Relaxed crystal structures

PaPt2AlSi (P4/nmm), relaxed in r2SCAN:
{"group": "P4/nmm", "origin": 2, "cell": {"a": 4.165, "c": 10.194}, "sites": [["Pa", "2c", 0.25, 0.25, 0.2452], ["Pt", "2a", 0.75, 0.25, 0], ["Pt", "2c", 0.25, 0.25, 0.6421], ["Al", "2b", 0.75, 0.25, 0.5], ["Si", "2c", 0.25, 0.25, 0.8713]]}

UPt2GaSi (P4/nmm), relaxed in r2SCAN:
{"group": "P4/nmm", "origin": 2, "cell": {"a": 4.149, "c": 10.454}, "sites": [["U", "2c", 0.25, 0.25, 0.2471], ["Pt", "2a", 0.75, 0.25, 0], ["Pt", "2c", 0.25, 0.25, 0.6442], ["Ga", "2b", 0.75, 0.25, 0.5], ["Si", "2c", 0.25, 0.25, 0.8704]]}

URh2GaSi (P4/nmm), relaxed in r2SCAN:
{"group": "P4/nmm", "origin": 2, "cell": {"a": 4.045, "c": 10.449}, "sites": [["U", "2c", 0.25, 0.25, 0.2524], ["Rh", "2a", 0.75, 0.25, 0], ["Rh", "2c", 0.25, 0.25, 0.6543], ["Ga", "2b", 0.75, 0.25, 0.5], ["Si", "2c", 0.25, 0.25, 0.8782]]}

NpRh2GaSi (P4/nmm), relaxed in r2SCAN:
{"group": "P4/nmm", "origin": 2, "cell": {"a": 4.103, "c": 10.284}, "sites": [["Np", "2c", 0.25, 0.25, 0.2496], ["Rh", "2a", 0.75, 0.25, 0], ["Rh", "2c", 0.25, 0.25, 0.6476], ["Ga", "2b", 0.75, 0.25, 0.5], ["Si", "2c", 0.25, 0.25, 0.8775]]}

NpRhIrGaSi (P4/nmm), relaxed in r2SCAN:
{"group": "P4/nmm", "origin": 2, "cell": {"a": 4.111, "c": 10.3}, "sites": [["Np", "2c", 0.25, 0.25, 0.2508], ["Rh", "2a", 0.75, 0.25, 0], ["Ir", "2c", 0.25, 0.25, 0.6498], ["Ga", "2b", 0.75, 0.25, 0.5], ["Si", "2c", 0.25, 0.25, 0.8785]]}

UCoIrAlSi (P4/nmm), relaxed in r2SCAN:
{"group": "P4/nmm", "origin": 2, "cell": {"a": 3.986, "c": 10.263}, "sites": [["U", "2c", 0.25, 0.25, 0.2277], ["Co", "2a", 0.75, 0.25, 0], ["Ir", "2c", 0.25, 0.25, 0.6545], ["Al", "2b", 0.75, 0.25, 0.5], ["Si", "2c", 0.25, 0.25, 0.8898]]}

UPt2GaSi (P4/nmm), relaxed in PBEsol:
{"group": "P4/nmm", "origin": 2, "cell": {"a": 4.01, "c": 10.735}, "sites": [["U", "2c", 0.25, 0.25, 0.2464], ["Pt", "2a", 0.75, 0.25, 0], ["Pt", "2c", 0.25, 0.25, 0.6526], ["Ga", "2b", 0.75, 0.25, 0.5], ["Si", "2c", 0.25, 0.25, 0.8692]]}

UPt2GaSi (P4/nmm), relaxed in r2SCAN:
{"group": "P4/nmm", "origin": 2, "cell": {"a": 4.298, "c": 9.836}, "sites": [["U", "2c", 0.25, 0.25, 0.2569], ["Pt", "2a", 0.75, 0.25, 0], ["Pt", "2c", 0.25, 0.25, 0.613], ["Si", "2b", 0.75, 0.25, 0.5], ["Ga", "2c", 0.25, 0.25, 0.8643]]}

URhPtGaSi (P4/nmm), relaxed in r2SCAN:
{"group": "P4/nmm", "origin": 2, "cell": {"a": 4.12, "c": 10.356}, "sites": [["U", "2c", 0.25, 0.25, 0.2479], ["Rh", "2a", 0.75, 0.25, 0], ["Pt", "2c", 0.25, 0.25, 0.6498], ["Ga", "2b", 0.75, 0.25, 0.5], ["Si", "2c", 0.25, 0.25, 0.8794]]}

URhPtGaSi (Cmme), relaxed in r2SCAN:
{"group": "Cmme", "cell": {"a": 5.672, "b": 6.615, "c": 9.536}, "sites": [["U", "4g", 0, 0.25, 0.2552], ["Rh", "4g", 0, 0.25, 0.6062], ["Pt", "4a", 0.25, 0, 0], ["Ga", "4g", 0, 0.25, 0.8643], ["Si", "4b", 0.25, 0, 0.5]]}

ThRhPtGaSi (Cmme), no spin, relaxed in r2SCAN:
{"group": "Cmme", "cell": {"a": 5.818, "b": 6.326, "c": 9.906}, "sites": [["Th", "4g", 0, 0.25, 0.2611], ["Rh", "4g", 0, 0.25, 0.6116], ["Pt", "4a", 0.25, 0, 0], ["Ga", "4g", 0, 0.25, 0.8623], ["Si", "4b", 0.25, 0, 0.5]]}

URhPtGaSi (P4/nmm), relaxed in r2SCAN:
{"group": "P4/nmm", "origin": 2, "cell": {"a": 4.292, "c": 9.651}, "sites": [["U", "2c", 0.25, 0.25, 0.2487], ["Rh", "2a", 0.75, 0.25, 0], ["Pt", "2c", 0.25, 0.25, 0.6158], ["Si", "2b", 0.75, 0.25, 0.5], ["Ga", "2c", 0.25, 0.25, 0.8728]]}
